Relaxed point defects in ZrAsP (C2/m)

Each is one defect in a periodic cell, named by the atoms that it adds and removes. Nearby atoms may have rearranged, and its site needn't be the most stable one. Unless it was free, the lattice is the bulk crystal's, which may come from another functional.

One interstitial H atom (As4HP4Zr4), relaxed in r2SCAN with the lattice free:
13
Lattice="4.7519 -1.8481 0.2239 -1.2137 1.8181 -6.6949 4.7463 5.5359 0.2573" pbc="T T T"
As 2.572 1.828 -5.622
As 2.561 5.51 -5.589
Zr -0.225 1.818 -5.257
Zr 4.551 3.673 -5.065
P 5.394 1.786 -3.285
P 5.424 5.512 -3.235
P 2.806 0.088 -2.953
P 2.799 3.653 -3.025
H 7.413 3.285 -2.559
Zr 3.736 1.878 -1.154
Zr 8.483 3.739 -0.902
As 5.695 0.021 -0.606
As 5.695 3.746 -0.544
